Relaxed surfaces of Fe2O3 (R-3c)

Miller indices refer to the conventional cell with roughly a = 5.0 Å, c = 13.8 Å. A slab's termination, or an adsorbate's site, needn't be the most stable one. Unless it was free, the lattice is the bulk crystal's, which may come from another functional.

A (0001) slab with OH added as an adsorbate (Fe8HO13, net moment 3 μB), relaxed in r2SCAN+U with the first 6 atoms held:
22
Lattice="5.0481 0 0 -2.5241 4.3718 0 0 0 22.7317" pbc="T T F"
Fe 2.524 4.369 6.401
O 1.777 0.063 6.657
O 4.105 1.505 6.666
O 1.688 2.8 6.662
Fe -0.002 2.915 7.558
Fe 2.523 1.456 7.957
O 0.781 1.558 8.939
O -1.568 2.92 8.934
O 0.783 4.268 8.936
Fe 5.045 0.001 9.816
Fe 0 2.914 10.4
O 1.557 0.02 11.248
O 4.253 1.34 11.25
O 1.762 3.018 11.251
Fe 2.522 1.466 12.213
Fe 0.019 0.002 12.633
O 3.304 0.018 13.491
O 0.918 1.491 13.5
O -1.604 2.866 13.486
Fe 0.049 2.935 14.134
H 1.514 2.312 15.806
O 0.701 2.834 15.754

A (0001) slab with OH added as an adsorbate (Fe8HO13, net moment 3 μB), relaxed in r2SCAN+U with the first 6 atoms held:
22
Lattice="5.0481 0 0 -2.5241 4.3718 0 0 0 22.7317" pbc="T T F"
Fe 2.524 4.369 6.401
O 1.777 0.063 6.657
O 4.105 1.505 6.666
O 1.688 2.8 6.662
Fe -0.002 2.915 7.558
Fe 2.523 1.456 7.957
O 0.788 1.569 8.943
O -1.562 2.908 8.935
O 0.769 4.269 8.942
Fe -0.001 0.002 9.785
Fe 0 2.913 10.424
O 1.515 0.004 11.265
O 4.264 1.309 11.257
O 1.789 3.046 11.254
Fe 2.541 1.456 12.359
Fe 2.516 4.362 12.477
O 3.458 0.021 13.38
O 0.859 1.316 13.386
O 3.241 2.929 13.442
Fe -0.015 2.876 14.136
O -0.04 2.862 15.933
H 0.768 2.716 16.432

A (0001) slab with OH added as an adsorbate (Fe8HO13, net moment 1 μB), relaxed in r2SCAN+U with the first 6 atoms held:
22
Lattice="5.0481 0 0 -2.5241 4.3718 0 0 0 22.7317" pbc="T T F"
Fe 2.524 4.369 6.401
O 1.777 0.063 6.657
O 4.105 1.505 6.666
O 1.688 2.8 6.662
Fe -0.002 2.915 7.558
Fe 2.523 1.456 7.957
O 0.781 1.575 8.943
O -1.568 2.913 8.935
O 0.786 4.271 8.928
Fe 0.002 0.007 9.8
Fe -0.018 2.926 10.412
O 1.549 0.026 11.211
O 4.226 1.314 11.264
O 1.76 3.044 11.273
Fe 2.473 1.425 12.312
Fe 2.443 4.366 12.592
O 0.801 1.358 13.426
O 3.274 0.052 13.461
O 3.203 2.901 13.458
Fe -0.093 2.917 14.223
O -0.146 2.854 16.02
H 0.555 3.221 16.565

A (0001) slab with OH added as an adsorbate (Fe8HO13, net moment 1 μB), relaxed in r2SCAN+U with the first 6 atoms held:
22
Lattice="5.0481 0 0 -2.5241 4.3718 0 0 0 22.7317" pbc="T T F"
Fe 2.524 4.369 6.401
O 1.777 0.063 6.657
O 4.105 1.505 6.666
O 1.688 2.8 6.662
Fe -0.002 2.915 7.558
Fe 2.523 1.456 7.957
O 0.783 1.572 8.943
O -1.571 2.916 8.929
O 0.781 4.266 8.933
Fe 0.001 0.006 9.796
Fe -0.018 2.913 10.419
O 1.544 0.012 11.231
O 4.231 1.313 11.242
O 1.776 3.024 11.283
Fe 2.512 1.403 12.31
Fe 2.471 4.324 12.595
O 3.319 0.014 13.444
O 0.823 1.312 13.438
O 3.255 2.84 13.47
Fe -0.056 2.855 14.227
O -0.068 2.837 16.026
H 0.666 2.467 16.522

A (0001) slab with OH added as an adsorbate (Fe8HO13, net moment 1 μB), relaxed in r2SCAN+U with the first 6 atoms held:
22
Lattice="5.0481 0 0 -2.5241 4.3718 0 0 0 22.7317" pbc="T T F"
Fe 2.524 4.369 6.401
O 1.777 0.063 6.657
O 4.105 1.505 6.666
O 1.688 2.8 6.662
Fe -0.002 2.915 7.558
Fe 2.523 1.456 7.957
O 0.788 1.565 8.945
O -1.573 2.92 8.925
O 0.77 4.262 8.942
Fe 5.038 0.003 9.8
Fe -0.01 2.891 10.413
O 4.242 1.323 11.205
O 1.799 3.008 11.279
O -0.991 4.363 11.273
Fe 2.575 1.4 12.313
Fe 2.544 4.276 12.591
O 0.897 1.275 13.438
O 0.917 4.354 13.427
O 3.344 2.775 13.48
Fe 0.024 2.805 14.218
O 0.013 2.827 16.016
H 0.816 2.694 16.527

A (0001) slab with O added as an adsorbate (Fe8O13, net moment 2 μB), relaxed in r2SCAN+U with the first 6 atoms held:
21
Lattice="5.0481 0 0 -2.5241 4.3718 0 0 0 22.7317" pbc="T T F"
Fe 2.524 4.369 6.401
O 1.777 0.063 6.657
O 4.105 1.505 6.666
O 1.688 2.8 6.662
Fe -0.002 2.915 7.558
Fe 2.523 1.456 7.957
O 0.781 1.559 8.94
O -1.568 2.92 8.932
O 0.782 4.267 8.939
Fe 0 0 9.817
Fe 0.003 2.918 10.397
O 1.552 0.021 11.249
O 4.248 1.342 11.24
O 1.767 3.015 11.249
Fe 2.52 1.452 12.208
Fe 5.03 0.014 12.64
O 3.307 0.052 13.467
O 0.854 1.545 13.472
O -1.629 2.869 13.489
Fe -0.008 2.936 14.158
O 0.162 3.217 15.714

A (0001) slab with O added as an adsorbate (Fe8O13), relaxed in r2SCAN+U with the first 6 atoms held:
21
Lattice="5.0481 0 0 -2.5241 4.3718 0 0 0 22.7317" pbc="T T F"
Fe 2.524 4.369 6.401
O 1.777 0.063 6.657
O 4.105 1.505 6.666
O 1.688 2.8 6.662
Fe -0.002 2.915 7.558
Fe 2.523 1.456 7.957
O 0.78 1.554 8.935
O -1.571 2.92 8.936
O 0.783 4.269 8.943
Fe 0.004 0.006 9.823
Fe -0.011 2.92 10.39
O 1.545 0.003 11.273
O 4.268 1.34 11.257
O 1.735 2.988 11.254
Fe 2.568 1.43 12.218
Fe 2.439 4.277 12.634
O 3.29 0.096 13.531
O 0.851 1.463 13.477
O 3.245 2.847 13.552
Fe -0.115 3.018 14.194
O 0.843 1.547 14.938

A (0001) slab with O added as an adsorbate (Fe8O13, net moment 2 μB), relaxed in r2SCAN+U with the first 6 atoms held:
21
Lattice="5.0481 0 0 -2.5241 4.3718 0 0 0 22.7317" pbc="T T F"
Fe 2.524 4.369 6.401
O 1.777 0.063 6.657
O 4.105 1.505 6.666
O 1.688 2.8 6.662
Fe -0.002 2.915 7.558
Fe 2.523 1.456 7.957
O 0.782 1.559 8.942
O -1.567 2.92 8.933
O 0.784 4.268 8.936
Fe 2.522 4.371 9.817
Fe 0.004 2.914 10.398
O 1.563 0.02 11.248
O 4.25 1.34 11.247
O 1.771 3.023 11.249
Fe 2.518 1.467 12.214
Fe 0.018 0.021 12.639
O 0.915 1.497 13.461
O -1.611 2.871 13.482
O 0.778 4.362 13.487
Fe 0.016 2.924 14.161
O 0.184 2.629 15.714

A (0001) slab with O2H added as an adsorbate (Fe8HO14, net moment 1 μB), relaxed in r2SCAN+U with the first 6 atoms held:
23
Lattice="5.0481 0 0 -2.5241 4.3718 0 0 0 22.7317" pbc="T T F"
Fe 2.524 4.369 6.401
O 1.777 0.063 6.657
O 4.105 1.505 6.666
O 1.688 2.8 6.662
Fe -0.002 2.915 7.558
Fe 2.523 1.456 7.957
O 0.784 1.555 8.945
O -1.57 2.924 8.928
O 0.785 4.272 8.94
Fe 2.525 4.365 9.824
Fe 0.011 2.923 10.39
O 4.248 1.378 11.256
O 1.757 3.035 11.26
O -0.967 4.368 11.277
Fe 2.496 1.448 12.216
Fe -0.024 0.096 12.632
O 0.959 1.478 13.515
O 3.371 0.149 13.552
O 3.296 2.891 13.594
Fe 0.115 2.968 14.168
H 2.93 2.692 14.512
O -0.559 2.784 16.039
O 3.205 2.577 16.108

A (0001) slab with O2H added as an adsorbate (Fe8HO14), relaxed in r2SCAN+U with the first 6 atoms held:
23
Lattice="5.0481 0 0 -2.5241 4.3718 0 0 0 22.7317" pbc="T T F"
Fe 2.524 4.369 6.401
O 1.777 0.063 6.657
O 4.105 1.505 6.666
O 1.688 2.8 6.662
Fe -0.002 2.915 7.558
Fe 2.523 1.456 7.957
O 0.781 1.559 8.937
O -1.569 2.919 8.93
O 0.783 4.269 8.932
Fe 5.043 0 9.812
Fe -0.005 2.909 10.405
O 4.241 1.337 11.25
O 1.551 0.013 11.262
O 1.758 3.013 11.257
Fe 2.519 1.451 12.276
Fe 2.518 4.357 12.625
O 3.357 0.068 13.479
O 0.895 1.425 13.479
O 3.3 2.845 13.502
Fe -0.009 2.912 14.105
O -0.053 3.125 15.999
O 1.269 3.273 16.42
H 1.323 4.224 16.623

A (0001) slab with O2H added as an adsorbate (Fe8HO14, net moment 3 μB), relaxed in r2SCAN+U with the first 6 atoms held:
23
Lattice="5.0481 0 0 -2.5241 4.3718 0 0 0 22.7317" pbc="T T F"
Fe 2.524 4.369 6.401
O 1.777 0.063 6.657
O 4.105 1.505 6.666
O 1.688 2.8 6.662
Fe -0.002 2.915 7.558
Fe 2.523 1.456 7.957
O 0.78 1.557 8.939
O -1.569 2.919 8.937
O 0.782 4.267 8.937
Fe 5.043 0.002 9.816
Fe -0.002 2.915 10.397
O 4.259 1.332 11.247
O 1.565 0.022 11.252
O 1.754 3.015 11.257
Fe 2.531 1.468 12.22
Fe -2.503 4.363 12.625
O 3.334 0.028 13.537
O 0.9 1.484 13.531
O -1.616 2.842 13.451
Fe 0.047 2.932 14.12
O 0.52 2.993 15.825
O 1.864 3.02 16.215
H 1.999 3.965 16.396

A (0001) slab with O2H added as an adsorbate (Fe8HO14, net moment 3 μB), relaxed in r2SCAN+U with the first 6 atoms held:
23
Lattice="5.0481 0 0 -2.5241 4.3718 0 0 0 22.7317" pbc="T T F"
Fe 2.524 4.369 6.401
O 1.777 0.063 6.657
O 4.105 1.505 6.666
O 1.688 2.8 6.662
Fe -0.002 2.915 7.558
Fe 2.523 1.456 7.957
O 0.782 1.557 8.941
O -1.567 2.919 8.933
O 0.783 4.267 8.937
Fe 2.522 4.369 9.813
Fe 0.004 2.913 10.401
O 4.25 1.339 11.244
O 1.562 0.015 11.257
O 1.765 3.017 11.254
Fe 2.522 1.45 12.226
Fe 0 0.011 12.62
O 3.317 0.033 13.522
O 0.863 1.538 13.483
O 3.378 2.857 13.499
Fe -0.04 2.919 14.153
O -0.564 3.534 15.786
H 1.232 4.128 15.918
O 0.812 3.254 16.028

A (0001) slab with O2H added as an adsorbate (Fe8HO14), relaxed in r2SCAN+U with the first 6 atoms held:
23
Lattice="5.0481 0 0 -2.5241 4.3718 0 0 0 22.7317" pbc="T T F"
Fe 2.524 4.369 6.401
O 1.777 0.063 6.657
O 4.105 1.505 6.666
O 1.688 2.8 6.662
Fe -0.002 2.915 7.558
Fe 2.523 1.456 7.957
O 0.781 1.559 8.938
O -1.568 2.919 8.93
O 0.784 4.269 8.93
Fe 2.518 4.371 9.81
Fe -0.006 2.908 10.404
O 4.239 1.334 11.247
O 1.553 0.013 11.262
O 1.755 3.013 11.258
Fe 2.519 1.451 12.28
Fe 2.518 4.36 12.621
O 3.359 0.072 13.492
O 0.895 1.428 13.477
O 3.306 2.85 13.491
Fe -0.011 2.911 14.111
O -0.14 3.088 16.002
O 1.175 3.266 16.434
H 1.219 4.225 16.591

A (0001) slab with O2H added as an adsorbate (Fe8HO14, net moment 1 μB), relaxed in r2SCAN+U with the first 6 atoms held:
23
Lattice="5.0481 0 0 -2.5241 4.3718 0 0 0 22.7317" pbc="T T F"
Fe 2.524 4.369 6.401
O 1.777 0.063 6.657
O 4.105 1.505 6.666
O 1.688 2.8 6.662
Fe -0.002 2.915 7.558
Fe 2.523 1.456 7.957
O 0.781 1.556 8.938
O -1.569 2.922 8.93
O 0.784 4.267 8.937
Fe 2.523 4.371 9.82
Fe 0.001 2.916 10.396
O 4.249 1.348 11.244
O 1.555 0.013 11.256
O 1.757 3.015 11.255
Fe 2.516 1.448 12.229
Fe 5.027 0.013 12.631
O 3.327 0.078 13.507
O 0.858 1.521 13.493
O 3.333 2.861 13.523
Fe -0.045 2.937 14.132
O -0.485 3.46 15.853
H 1.193 4.281 16.082
O 0.879 3.362 16.184
